Relaxed structures: amorphous Ge14Sb5S50Te31

A learned potential made each cell by melting and quenching, and DFT then relaxed it at 0 K.

A cell of the glass, with its volume free (Ge14S50Sb4Te31), relaxed in r2SCAN+rVV10:
99
Lattice="14.4679 0 0 0 14.4679 0 0 0 14.4679" pbc="T T T"
S 9.651 0.207 0.134
Te 6.011 12.845 0.116
Ge 11.722 5.092 0.502
S 9.955 3.784 0.904
Te 6.327 5.931 0.909
Te 6.163 8.684 1.015
Te 6.199 2.233 1.47
Ge 8.085 0.469 1.672
Te 14.465 11.639 1.831
Te 2.773 12.037 1.843
S 12.521 1.463 1.869
S 12.132 6.542 2.175
Te 10.822 11.619 2.331
S 7.153 13.012 2.271
Te 8.97 9.479 2.401
Te 4.18 5.347 2.48
S 1.371 1.011 2.57
Ge 10.723 2.552 2.599
S 0.118 4.152 3.338
Ge 14.038 1.938 3.441
S 9.188 1.206 3.479
Ge 12.668 5.136 3.838
Te 4.9 0.454 4.002
S 2.949 11.253 4.136
Te 2.805 2.162 4.217
S 4.32 9.65 4.25
S 11.037 3.768 4.422
S 5.006 6.514 4.497
S 6.232 10.207 4.673
S 6.836 5.773 4.935
Te 14.311 12.323 4.895
Te 13.428 9.72 4.961
S 10.24 11.679 5.044
S 1.808 7.123 5.249
Te 11.974 13.84 5.199
S 13.616 1.323 5.527
S 12.725 6.301 5.746
Te 4.199 13.071 6.049
S 8.256 3.188 6.229
Te 7.614 13.865 6.196
Ge 0.34 5.993 6.501
S 4.555 3.232 6.648
S 6.606 9.696 6.643
Te 11.26 10.086 6.644
Ge 6.47 4.436 6.713
S 0.978 3.886 7.042
Ge 2.077 8.235 7.191
S 1.916 10.437 7.271
S 9.481 0.017 7.598
Te 1.369 0.025 7.85
Sb 8.215 11.165 7.936
Ge 9.175 2.19 8.002
Te 5.631 0.053 8.069
S 4.036 7.874 8.123
Te 3.028 4.466 8.161
S 11.331 2.664 8.327
S 0.436 7.222 8.349
Te 12.608 12.467 8.327
S 6.339 5.619 8.606
Sb 3.818 10.224 8.902
S 8.425 8.935 9.079
S 3.013 13.359 9.293
S 13.932 14.34 9.347
S 12.088 9.106 9.624
S 9.774 5.615 9.67
S 7.819 2.403 9.753
Te 6.585 12.567 9.947
Ge 7.808 4.631 9.968
S 13.306 10.661 9.973
Ge 11.117 3.877 10.174
S 13.153 4.777 10.348
S 2.078 9.661 10.648
Te 2.454 2.327 10.669
Te 9.933 9.759 10.755
Sb 1.584 12.998 11.315
S 10.529 0.72 11.403
Te 5.718 8.851 11.522
S 3.545 6.012 11.869
S 7.171 10.679 11.932
S 10.604 2.688 12.017
S 7.097 5.044 12.045
S 0.113 7.275 12.249
S 6.041 3.314 12.355
Ge 3.8 3.823 12.392
Ge 13.154 5.576 12.422
Ge 3.438 9.886 12.381
S 1.709 0.719 12.454
Te 8.476 14.319 12.455
S 3.546 12.112 12.721
S 11.104 6.224 13.138
Te 12.403 9.404 13.5
Te 0.048 11.104 13.471
Sb 1.996 6.528 13.72
Te 10.818 11.639 13.957
S 13.584 4.162 14.115
S 2.774 8.81 14.244
Te 8.568 9.506 14.161
Te 4.299 0.918 14.369
S 3.049 3.365 14.405

A cell of the glass, with its volume free (Ge14S50Sb6Te31), relaxed in r2SCAN+rVV10:
101
Lattice="14.4868 0 0 0 14.4868 0 0 0 14.4868" pbc="T T T"
S 11.242 5.002 0.172
Te 6.935 6.065 0.441
S 8.682 11.504 0.429
Te 14.388 0.522 0.985
S 0.334 4.939 1.059
Te 12.035 11.178 1.085
Ge 11.507 6.933 1.285
Ge 8.326 13.528 1.294
S 9.609 8.149 1.42
S 2.602 8.373 1.402
Te 2.335 2.737 1.477
Te 0.195 11.406 1.531
Ge 5.503 11.672 1.694
S 4.159 1.093 1.826
Te 4.008 4.943 1.992
S 6.145 9.581 2.161
S 10.081 14.374 2.35
Sb 12.997 4.131 2.515
S 7.281 2.469 2.71
S 3.522 11.616 2.732
S 6.626 13.296 2.733
Te 0.705 9.01 2.785
Ge 3.979 9.396 2.807
S 12.354 6.404 3.273
Te 1.304 14.305 3.528
Ge 5.25 2 3.552
S 9.366 10.96 4.016
Ge 10.175 13.069 4.169
S 4.364 3.911 4.253
Ge 8.06 3.664 4.441
S 10.267 3.753 4.353
Te 0.527 3.618 4.536
Te 13.436 0.654 4.598
S 7.071 5.722 4.553
Te 8.815 7.32 4.847
S 4.022 8.442 4.833
S 12.295 12.866 4.757
Te 2.336 6.679 4.91
S 12.861 9.622 5.076
S 5.385 0.693 5.369
S 5.88 11.319 5.711
Ge 8.103 11.63 5.739
S 8.755 13.751 5.774
Te 13.14 7.708 6.303
Te 2.642 13.831 6.28
S 7.862 2.645 6.414
Te 13.437 4.345 6.708
S 1.082 7.505 6.815
Sb 10.181 3.519 6.853
S 11.143 1.204 6.971
S 9.621 6.803 7.049
S 2.361 1.599 7.067
Sb 4.742 2.397 7.091
Te 0.247 12.658 7.179
S 6.043 7.947 7.368
Ge 6.267 10.157 7.585
Te 11.878 10.986 7.554
S 8.481 10.522 7.676
Te 13.053 1.964 8.238
Te 1.589 10.633 8.507
S 5.657 0.87 8.848
Sb 7.945 7.376 8.864
S 6.825 5.154 9.014
Te 13.205 8.919 9.222
Te 3.525 7.492 9.253
S 5.178 11.017 9.323
Te 10.525 12.537 9.379
S 9.427 2.485 9.744
S 12.087 5.248 9.692
S 3.691 3.697 9.811
Sb 1.276 3.229 10.147
Te 12.881 13.858 10.065
S 1.325 0.72 10.28
Ge 7.892 3.967 10.538
Te 11.209 7.388 10.542
Ge 4.909 1.989 10.613
Te 1.222 6.749 10.551
Ge 10.856 3.773 10.908
Te 5.477 9.269 10.964
Te 1.694 11.558 11.115
S 7.708 10.258 11.737
S 6.495 2.931 11.894
S 9.278 5.047 11.925
S 12.388 2.717 12.128
S 4.246 0.656 12.286
Te 14.195 10.068 12.267
Ge 2.054 1.023 12.365
S 7.944 13.818 12.411
Te 11.96 0.289 12.522
S 1.504 3.185 12.627
Te 11.786 11.418 12.743
S 1.82 6.942 12.94
Ge 7.258 11.82 13.19
Te 3.828 5.631 13.308
Sb 13.448 5.602 13.575
S 1.396 13.985 13.85
S 5.171 11.987 13.988
S 7.708 0.453 14.124
S 5.189 7.531 14.078
S 8.724 7.587 14.16
S 13.02 7.884 14.43

A cell of the glass, with its volume free (Ge14S50Sb4Te31), relaxed in r2SCAN+rVV10:
99
Lattice="14.3591 0 0 0 14.3591 0 0 0 14.3591" pbc="T T T"
Te 2.396 11.377 0.219
S 7.639 7.27 0.337
Ge 5.935 4.636 0.469
Te 4.034 8.473 0.616
S 13.141 9.853 0.93
S 7.978 5.375 1.039
Te 12.506 1.035 1.278
Te 11.261 6.518 1.743
Sb 3.341 2.628 1.761
Te 11.415 12.945 1.842
S 4.289 4.976 1.955
Te 7.67 9.056 2.24
Te 7.692 14.299 2.317
S 1.088 3.321 2.525
S 5.057 8.99 2.703
S 11.778 4.43 2.834
Te 4.969 12.038 2.835
Te 8.492 2.565 2.91
S 13.366 9.305 2.876
S 5.369 0.079 2.964
Te 9.72 7.829 3.68
Te 1.215 9.673 3.788
S 1.01 11.993 4.312
Te 5.754 5.756 4.468
S 0.271 6.38 4.466
S 7.74 10.562 4.456
Te 10.665 13.137 4.508
Ge 1.298 2.819 4.678
Ge 12.925 4.937 4.719
S 2.106 0.756 4.751
Te 6.403 3.101 4.753
S 12.745 13.905 5.443
S 13.595 2.968 5.543
Te 4.321 11.504 5.548
S 2.811 4.04 5.786
S 6.47 10.17 5.906
Ge 13.897 12.068 6.018
Te 10.149 2.101 6.125
Te 9.489 4.713 6.053
Ge 1.612 5.868 6.188
S 11.612 5.939 6.207
S 2.918 7.69 6.219
S 12.868 10.088 6.158
S 6.512 6.715 6.618
S 8.026 13.46 6.934
Sb 2.803 0.157 7.077
S 4.972 1.378 7.311
S 9.436 9.908 7.408
Ge 4.572 7.179 7.648
Ge 11.547 10.444 7.935
S 0.368 5.664 8.047
S 0.445 12.478 8.035
Ge 9.017 11.962 8.222
S 1.479 1.783 8.322
Sb 5.914 13.676 8.295
S 7.091 3.622 8.493
Te 3.311 10.591 8.499
S 11.157 12.606 8.463
Sb 13.797 0.396 8.572
Te 10.424 1.635 8.932
S 5.111 9.01 8.856
S 4.015 5.487 9.008
S 10.803 3.915 9.52
Ge 1.923 5.985 9.631
Ge 8.64 4.419 9.875
S 8.535 6.645 9.894
S 12.257 9.628 9.885
Te 12.161 7.245 10.103
S 1.519 8.147 10.072
S 7.068 0.317 10.231
S 7.903 11.824 10.191
Ge 6.513 2.44 10.308
S 2.836 13.788 10.537
S 4.327 2.545 10.758
Te 8.591 9.665 10.965
Te 4.27 11.925 11.023
S 13.776 0.264 11.06
S 0.328 11.143 11.247
Te 13.598 4.178 11.341
S 10.054 6.895 11.289
S 1.637 4.691 11.404
S 7.94 3.422 11.748
S 2.779 8.556 11.671
Ge 1.012 13.213 11.737
Te 11.163 12.664 12.497
Ge 4.37 3.247 12.843
Ge 1.275 9.851 12.82
S 5.059 5.394 12.915
S 5.042 13.511 13.059
Te 5.974 9.589 13.162
Te 9.092 0.036 13.292
Te 10.091 10.321 13.261
Te 10.76 2.267 13.823
S 2.432 2.792 13.827
Te 14 8.094 13.831
S 1.094 13.403 13.942
Te 13.052 4.374 14.021
Te 6.66 12.178 14.085
S 5.912 2.431 14.301

A cell of the glass, with its volume free (Ge14S50Sb6Te31), relaxed in r2SCAN+rVV10:
101
Lattice="14.545 0 0 0 14.545 0 0 0 14.545" pbc="T T T"
Te 4.645 2.499 0.176
Ge 10.91 2.888 0.156
Te 11.498 8.401 0.23
Te 8.968 12.035 0.318
S 4.861 8.032 0.932
Te 5.494 13.862 0.884
S 11.447 0.928 0.972
Te 0.253 2.177 1.183
S 13.189 7.234 1.434
S 11.166 4.517 1.647
Te 8.561 7.57 1.601
Te 11.846 11.099 1.641
Ge 0.111 8.907 1.71
Te 6.679 11.452 1.76
Te 1.241 4.661 2.01
S 1.873 7.957 2.716
Sb 1.518 13.454 2.833
Te 4.894 2.905 2.873
Te 9.487 3.564 3.107
Te 6.165 7.408 3.14
S 13.658 10.302 3.114
Te 6.726 0.958 3.642
Sb 10.993 1.176 3.611
S 13.171 2.465 3.781
Te 4.111 10.512 3.803
S 13.784 13.487 3.829
Te 10.212 7.821 3.963
S 1.989 0.846 4.309
Te 9.518 10.76 4.311
Te 14.383 4.921 4.446
S 2.068 11.625 4.428
S 8.924 13.321 4.725
Ge 14.388 0.857 4.841
Te 0.898 7.582 4.953
Te 8.033 7.017 5.501
Te 5.149 14.176 5.597
S 3.054 7.33 5.896
Te 5.675 11.558 5.857
S 5.95 4.386 6
S 10.641 1.572 6.265
Sb 8.693 4.365 6.32
S 11.339 5.004 6.255
Ge 10.054 14.022 6.495
S 9.375 10.239 6.648
S 11.995 12.909 6.69
S 13.181 9.774 6.844
S 3.189 1.941 7.183
Te 13.91 1.351 7.323
Ge 11.348 10.927 7.397
Te 2.645 4.187 7.622
S 5.355 8.342 7.615
S 14.219 6.481 7.791
S 2.211 10.48 7.94
Te 1.711 0.274 8.219
Ge 6.135 4.127 8.156
Ge 12.095 5.642 8.161
Sb 3.006 8.172 8.383
S 8.873 13.744 8.393
S 6.474 1.929 8.542
Ge 13.252 8.361 8.554
S 8.087 5.11 8.652
S 11.238 7.528 9.067
S 4.297 4.764 9.32
Te 6.896 11.431 9.414
Te 6.691 8.673 9.616
S 11.048 10.918 9.599
S 12.251 4.018 9.692
Ge 1.031 10.816 9.799
S 14.294 12.643 9.786
Ge 10.485 13.073 9.796
S 4.721 12.389 9.914
S 12.013 0.134 9.962
S 14.346 9.023 10.369
S 9.423 2.114 10.614
Ge 6.017 1.867 10.696
S 3.901 1.189 11.057
Te 1.665 5.762 11.269
Te 3.84 9.297 11.323
Te 0.767 14.098 11.504
S 6.987 0.132 11.712
S 6.415 3.845 11.716
Ge 11.645 4.915 11.656
S 2.132 10.984 11.733
Ge 4.937 13.802 11.698
S 9.736 12.999 11.864
S 9.542 5.563 11.981
Sb 10.85 0.664 12.081
Ge 8.598 3.516 12.083
S 12.83 6.775 12.164
S 3.227 7.177 12.387
S 7.224 9.562 12.788
S 12.369 3.28 12.994
S 14.507 5.931 12.978
S 9.089 10.055 13.331
Sb 13.345 11.121 13.523
S 13.996 13.496 13.53
Te 1.989 2.204 13.63
S 4.152 12.919 13.576
Te 6.433 7.425 13.841
S 8.728 2.696 14.149
S 0.799 9.943 14.447

A cell of the glass, with its volume free (Ge14S50Sb4Te31), relaxed in r2SCAN+rVV10:
99
Lattice="14.4241 0 0 0 14.4241 0 0 0 14.4241" pbc="T T T"
S 7.65 13.513 0.325
S 12.435 1.164 0.482
Te 8.863 7.341 0.49
S 4.925 10.788 0.644
Ge 9.583 12.344 0.553
S 8.24 5.016 0.684
Te 2.194 3.424 0.798
Te 4.803 6.9 0.887
Te 1.063 11.712 0.881
Te 13.36 9.989 1.083
S 8.582 10.393 1.136
Ge 6.785 11.721 1.378
S 2.858 8.089 1.687
S 3.638 14.055 1.981
S 5.844 2.653 2.236
Te 10.933 1.092 2.376
S 11.47 4.202 2.495
Te 11.085 12.774 2.588
Te 0.888 5.124 2.669
Te 11.197 7.674 2.777
Sb 4.33 9.703 2.839
S 5.45 5.867 3.047
S 4.562 4.038 3.163
Te 13.505 3.18 3.357
Te 2.012 11.365 3.461
Ge 5.211 13.977 3.51
S 6.59 1.368 3.617
S 6.553 12.155 3.571
S 2.138 1.958 4.118
S 8.425 5.1 4.197
Te 0.327 8.77 4.235
Te 9.702 9.547 4.155
S 7.648 8.682 4.434
Sb 10.825 5.019 4.745
S 13.739 6.7 5.461
S 4.25 13.513 5.488
S 10.743 2.592 5.671
Sb 2.382 3.957 5.69
Ge 2.896 0.809 5.842
Te 13.43 10.852 5.859
Te 2.404 7.992 5.981
Ge 7.739 5.265 6.287
S 5.968 6.653 6.536
Te 4.136 9.989 6.544
S 0.173 3.597 6.782
Te 11.332 9.414 6.842
S 8.737 0.005 6.99
S 3.8 2.422 7.046
S 7.15 3.247 7.02
S 1.23 14.303 7.025
Ge 9.134 2.193 7.1
S 9.126 6.37 7.69
Te 13.154 7.369 7.652
S 7.769 9.837 7.776
Ge 0.298 1.707 7.917
Ge 7.313 7.657 8.049
S 12.646 0.881 8.119
Te 6.644 14.249 8.243
Te 3.255 5.971 8.497
Te 2.644 11.448 8.69
S 9.612 2.552 9.314
S 0.964 6.154 9.361
S 10.065 11.886 9.537
Te 13.488 12.344 9.485
Ge 11.771 2.213 9.685
S 12.49 4.317 9.714
Te 4.677 3.894 9.772
S 13.529 9.944 9.828
Ge 8.618 10.231 9.832
S 1.151 2.193 9.939
S 6.243 7.495 9.992
Ge 0.24 4.195 10.219
S 9.694 8.359 10.501
S 3.809 10.428 10.525
S 1.135 12.826 10.498
Te 4.096 0.402 10.553
Te 6.685 1.415 10.599
S 8.5 5.05 11.305
Ge 7.962 7.217 11.387
S 7.296 11.118 11.387
S 12.24 1.069 11.545
Sb 8.916 12.989 11.451
S 12.71 10.013 11.749
Te 2.236 9.024 11.81
S 0.739 4.863 12.317
Te 12.398 7.729 12.333
Te 4.265 4.517 12.445
S 3.837 7.524 12.533
Te 4.283 13.046 12.603
S 10.673 12.233 13.084
S 5.915 2.972 13.174
S 9.091 2.044 13.253
Ge 11.319 2.163 13.263
Ge 9.243 4.299 13.275
S 7.11 7.958 13.264
S 11.489 4.401 13.357
S 0.472 3.222 13.567
Te 14.352 7.688 14.282
Te 4.555 0.877 14.386

A cell of the glass, with its volume free (Ge14S50Sb6Te31), relaxed in r2SCAN+rVV10:
101
Lattice="14.5808 0 0 0 14.5808 0 0 0 14.5808" pbc="T T T"
S 12.489 0.648 0.101
Te 3.62 3.777 0.267
S 8.539 4.74 0.53
S 10.979 10.172 0.462
Ge 13.001 11.235 0.718
Te 3.918 1.046 0.835
S 0.053 9.738 0.866
Te 3.48 8.625 1.219
Te 7.365 9.804 1.299
S 12.032 4.848 1.466
S 0.866 5.757 1.573
Te 5.822 7.243 1.676
Te 8.898 13.909 1.699
S 1.042 1.051 1.829
S 9.923 1.515 1.906
Ge 9.998 5.327 2.128
Te 1.714 11.825 2.207
Te 4.168 4.766 2.741
S 9.767 7.437 2.737
Te 5.484 11.481 2.716
Sb 12.239 7.744 2.776
Te 12.989 12.805 2.768
Te 14.35 2.714 3.022
S 1.994 6.056 3.151
Te 10.358 12.505 3.539
S 6.668 2.342 3.724
Ge 8.918 2.307 3.695
Te 3.184 13.641 3.882
S 9.733 4.33 4.131
Te 1.083 10.033 4.339
S 11.936 9.537 4.534
S 12.883 6.257 4.654
Te 12.835 1.371 4.801
Te 7.027 11.063 4.914
Te 6.865 5.526 5.334
S 9.194 1.097 5.568
S 4.417 5.857 5.738
Ge 7.016 1.566 5.82
S 2.827 10.543 5.878
S 3.153 2.39 6.035
Ge 12.586 8.006 5.991
Ge 2.128 12.687 6.069
S 5.9 9.327 6.21
S 14.49 12.603 6.186
S 5.79 14.331 6.159
Te 7.635 7.777 6.749
S 14.253 1.657 6.753
Te 1.266 6.755 7.03
S 14.358 8.75 7.12
S 9.826 10.891 7.093
Ge 4.198 0.838 7.313
S 14.206 5.029 7.287
Te 3.388 4.396 7.364
S 11.126 7.393 7.613
S 11.665 14.034 7.578
Te 6.569 3.325 7.7
S 2.778 13.807 7.935
Sb 14.136 14.171 8.06
Te 10.994 3.101 8.193
Ge 10.639 9.345 8.513
Ge 10.883 12.235 8.548
S 4.445 7.799 8.975
S 5.273 1.662 9.068
S 9.315 1.907 9.356
Ge 14.193 4.341 9.426
S 12.243 10.654 9.4
Te 2.551 9.256 9.529
S 0.862 2.466 9.646
S 4.072 11.124 9.871
S 12.047 4.332 10.046
S 8.966 9.034 9.954
S 9.436 12.862 10.159
S 5.835 8.073 10.42
S 0.643 11.796 10.464
Ge 10.261 0.32 10.671
S 12.436 0.678 10.935
S 0.72 5.63 10.89
Te 5.453 4.395 11.16
Ge 2.662 12.206 11.236
S 3.412 14.326 11.282
S 9.138 4.609 11.552
S 11.992 7.753 11.581
Sb 1.734 3.519 11.694
Ge 10.106 8.754 11.851
S 7.501 3.537 12.157
Te 5.576 13.528 12.195
Te 5.044 6.814 12.34
Sb 0.377 10.323 12.645
S 9.525 0.678 12.735
Sb 11.642 2.084 12.878
Te 10.286 11.233 12.998
S 8.621 7.814 13.237
S 14.515 3.091 13.342
S 2.55 11.322 13.285
S 13.428 12.176 13.302
Ge 9.604 5.804 13.435
Te 7.436 11.138 13.425
Te 12.124 6.275 13.841
Te 6.272 0.925 13.948
Sb 0.249 0.725 14.07
Te 2.173 6.877 14.189
